Relaxed surfaces of Ba2In5P5 (Pnma)

Miller indices refer to the conventional cell with roughly a = 17.3 Å, b = 4.2 Å, c = 17.5 Å. A slab's termination, or an adsorbate's site, needn't be the most stable one. Unless it was free, the lattice is the bulk crystal's, which may come from another functional.

A (102) slab (16 Ba, 40 In and 40 P atoms), relaxed in r2SCAN+rVV10 with the first 48 atoms held:
96
Lattice="4.1703 0 0 0 38.8106 0 0 0 32.0796" pbc="T T F"
P 3.128 11.575 12.232
P 3.128 2.191 12.395
In 1.043 16.569 12.423
In 1.043 26.478 12.554
In 3.128 6.802 13.032
P 3.128 15.214 13.208
P 3.128 25.045 13.213
In 3.128 36.157 13.173
In 3.128 9.491 13.778
In 3.128 0.017 13.867
In 1.043 18.71 14.164
Ba 1.043 22.7 14.186
Ba 1.043 12.944 14.291
P 3.128 20.23 14.303
In 1.043 28.672 14.279
Ba 1.043 32.754 14.333
Ba 1.043 3.568 14.488
P 3.128 30.252 14.464
P 1.043 9.81 15.322
P 1.043 0.187 15.423
P 3.128 6.019 15.628
P 3.128 35.125 15.632
In 3.128 15.924 15.716
In 3.128 25.614 15.743
In 1.043 36.556 16.337
In 1.043 7.435 16.363
P 1.043 27.045 16.448
P 1.043 17.341 16.452
P 3.128 23.172 16.657
P 3.128 13.55 16.757
Ba 3.128 19.792 17.592
P 1.043 31.918 17.616
Ba 3.128 29.416 17.747
P 1.043 3.129 17.776
Ba 3.128 10.416 17.788
In 3.128 33.498 17.801
Ba 3.128 0.66 17.894
In 3.128 4.65 17.916
In 1.043 23.342 18.213
In 1.043 13.868 18.302
P 1.043 8.145 18.872
In 1.043 26.013 18.906
P 1.043 37.125 18.867
In 1.043 16.557 19.048
In 3.128 35.692 19.525
In 3.128 6.791 19.657
P 1.043 21.168 19.685
P 1.043 11.784 19.847
In 3.128 10.066 8.4
In 3.128 0.626 8.469
P 1.043 11.567 8.604
P 1.043 2.124 8.66
P 3.128 7.568 8.675
P 3.128 36.969 8.797
P 1.043 16.405 9.806
Ba 3.128 4.376 9.887
P 1.043 26.484 9.902
Ba 3.128 13.876 10.034
Ba 3.128 33.822 10.101
Ba 3.128 23.998 10.232
In 1.043 7.804 10.258
In 3.128 17.938 10.259
In 3.128 27.951 10.411
In 1.043 37.274 10.379
P 1.043 21.835 10.996
In 1.043 10.476 11.095
P 1.043 31.729 11.12
In 1.043 1.129 11.233
In 3.128 20.471 11.62
In 3.128 30.404 11.781
P 1.043 5.727 11.898
P 1.043 35.234 11.975
P 3.128 26.936 20.105
P 3.128 17.632 20.182
In 1.043 31.766 20.298
In 1.043 2.889 20.46
In 3.128 22.231 20.847
In 3.128 12.883 20.985
P 3.128 30.441 20.96
P 3.128 1.525 21.083
In 3.128 24.896 21.701
In 1.043 34.219 21.669
In 1.043 5.421 21.82
In 3.128 15.555 21.821
Ba 1.043 38.172 21.847
Ba 1.043 9.483 22.045
Ba 1.043 28.348 21.979
Ba 1.043 18.984 22.192
P 3.128 35.686 22.178
P 3.128 6.955 22.273
P 1.043 25.201 23.283
P 1.043 15.791 23.405
P 3.128 21.235 23.42
P 3.128 11.792 23.475
In 1.043 22.733 23.611
In 1.043 13.294 23.68

A (100) slab (8 Ba, 20 In and 20 P atoms), relaxed in r2SCAN+rVV10:
48
Lattice="4.1703 0 0 0 17.5192 0 0 0 32.4383" pbc="T T F"
Ba 1.043 10.836 8.185
Ba 1.043 2.229 8.971
P 1.043 16.619 9.075
P 1.043 5.335 9.195
P 3.128 12.84 9.323
P 3.128 8.93 9.48
In 1.043 14.246 10.113
In 1.043 7.622 10.393
In 3.128 17.013 10.59
In 3.128 4.899 10.682
P 3.128 2.205 11.205
In 3.128 10.933 11.171
P 1.043 10.944 12.738
In 1.043 2.235 12.789
In 1.043 13.632 12.838
In 1.043 8.259 13.153
In 3.128 16.52 13.316
In 3.128 5.455 13.413
P 3.128 14.118 14.313
P 1.043 0.219 14.359
P 1.043 4.217 14.406
P 3.128 7.754 14.683
Ba 3.128 10.986 15.504
Ba 3.128 2.204 15.969
Ba 1.043 15.315 16.47
Ba 1.043 6.533 16.934
P 1.043 9.765 17.755
P 3.128 13.302 18.032
P 1.043 3.402 18.125
P 3.128 17.301 18.079
In 1.043 12.064 19.025
In 1.043 1 19.123
In 3.128 9.26 19.286
In 3.128 3.887 19.6
In 3.128 15.284 19.649
P 3.128 6.575 19.7
P 1.043 15.314 21.234
In 1.043 6.586 21.267
In 1.043 0.506 21.848
In 1.043 12.62 21.757
In 3.128 9.897 22.045
In 3.128 3.273 22.325
P 1.043 8.589 22.958
P 1.043 4.679 23.116
P 3.128 12.185 23.243
P 3.128 0.901 23.363
Ba 3.128 15.291 23.467
Ba 3.128 6.683 24.253

A (001) slab (8 Ba, 20 In and 20 P atoms), relaxed in r2SCAN+rVV10 with the first 24 atoms held:
48
Lattice="4.1703 0 0 0 17.3158 0 0 0 32.2707" pbc="T T F"
In 1.043 2.974 12.304
P 3.128 7.203 12.304
In 1.043 5.71 12.852
P 1.043 15.323 13.13
P 3.128 1.992 13.538
In 3.128 11.606 13.816
P 1.043 10.112 14.365
In 3.128 14.342 14.365
Ba 1.043 0.339 15.465
In 3.128 3.642 15.539
P 1.043 5.237 15.522
Ba 3.128 7.939 15.611
In 1.043 11.388 16.66
P 3.128 15.504 16.685
In 1.043 14.084 17.247
P 3.128 1.875 17.457
P 3.128 10.533 17.972
In 1.043 5.426 18.182
P 3.128 6.846 18.744
In 1.043 2.73 18.769
Ba 3.128 16.597 19.817
In 3.128 12.3 19.889
P 1.043 13.895 19.906
Ba 1.043 8.997 19.963
P 1.043 9.58 7.929
In 3.128 13.724 8.415
P 1.043 7.432 8.49
In 3.128 10.926 8.485
P 1.043 15.084 9.123
In 3.128 3.669 9.631
In 3.128 6.538 9.704
P 1.043 2.106 9.849
Ba 3.128 17.047 10.98
P 3.128 11.934 11.179
In 1.043 13.545 11.239
Ba 1.043 9.339 11.269
P 1.043 1.482 20.992
In 3.128 5.622 21.022
In 3.128 2.956 21.716
P 3.128 10.573 22.059
P 1.043 6.673 22.224
In 1.043 11.947 22.735
In 1.043 14.696 22.738
P 3.128 16.044 23.098
Ba 1.043 0.961 24.054
Ba 3.128 7.757 24.062
P 3.128 3.31 24.31
In 1.043 4.956 24.73

A (103) slab (16 Ba, 40 In and 40 P atoms), relaxed in r2SCAN+rVV10 with the first 44 atoms held:
96
Lattice="4.1703 0 0 0 54.8219 0 0 0 28.9231" pbc="T T F"
In 3.128 8.345 12.181
P 1.043 29.915 12.235
P 3.128 39.506 12.206
In 3.128 44.161 12.18
Ba 3.128 22.366 12.334
In 3.128 46.929 12.535
Ba 1.043 50.419 12.551
P 1.043 9.862 12.675
P 1.043 33.656 12.682
P 1.043 14.851 13.136
In 3.128 16.441 13.094
In 3.128 28.686 13.205
P 3.128 6.058 13.434
In 3.128 53.572 13.536
Ba 3.128 12.394 13.622
P 1.043 20.183 13.632
In 3.128 34.822 13.668
In 3.128 37.564 13.973
P 1.043 47.464 14.018
P 1.043 0.257 14.062
Ba 1.043 41.167 14.082
In 1.043 25.154 14.435
In 3.128 18.859 14.488
Ba 3.128 2.846 14.841
In 1.043 6.449 14.95
P 3.128 43.755 14.861
P 3.128 51.37 14.905
In 1.043 9.191 15.255
P 3.128 23.829 15.291
Ba 1.043 31.619 15.301
In 1.043 45.262 15.387
P 1.043 37.955 15.49
In 1.043 15.326 15.718
In 1.043 27.571 15.83
P 3.128 29.161 15.787
P 3.128 10.357 16.241
P 3.128 34.15 16.248
Ba 3.128 48.415 16.373
In 1.043 51.906 16.388
Ba 1.043 21.646 16.589
P 1.043 4.507 16.717
P 3.128 14.098 16.688
In 1.043 35.668 16.742
In 1.043 54.674 16.743
P 3.128 44.017 7.749
In 3.128 37.294 8.577
P 1.043 38.793 8.554
In 1.043 44.457 9.035
P 3.128 34.897 9.282
In 1.043 8.876 9.378
Ba 3.128 41.275 9.437
P 3.128 7.409 9.688
In 1.043 47.237 9.845
Ba 1.043 15.271 10.088
In 1.043 11.491 10.227
P 3.128 12.915 10.301
P 3.128 48.618 10.562
In 1.043 53.835 10.626
P 3.128 17.639 10.701
In 1.043 35.454 10.781
Ba 3.128 31.917 11.038
Ba 1.043 5.253 11.089
In 1.043 19.171 11.134
P 3.128 52.442 11.148
In 1.043 38.241 11.225
P 1.043 42.919 11.299
P 3.128 2.947 11.5
In 1.043 1.564 11.634
P 1.043 24.679 11.776
In 3.128 26.171 12.063
In 1.043 17.842 16.86
P 3.128 19.333 17.147
In 3.128 42.448 17.289
P 1.043 41.066 17.423
P 3.128 1.094 17.624
In 3.128 5.772 17.698
In 3.128 24.841 17.789
Ba 3.128 38.76 17.835
P 1.043 46.393 17.775
Ba 1.043 12.096 17.885
In 3.128 8.559 18.142
P 1.043 26.374 18.222
In 3.128 44.999 18.297
P 1.043 50.217 18.361
P 1.043 31.098 18.622
In 3.128 32.522 18.696
Ba 3.128 28.742 18.835
In 3.128 51.597 19.078
P 1.043 36.603 19.235
Ba 1.043 2.738 19.486
In 3.128 35.137 19.545
P 1.043 9.115 19.642
In 3.128 54.378 19.888
In 1.043 6.718 20.346
P 3.128 5.219 20.369
P 1.043 -0.004 21.174
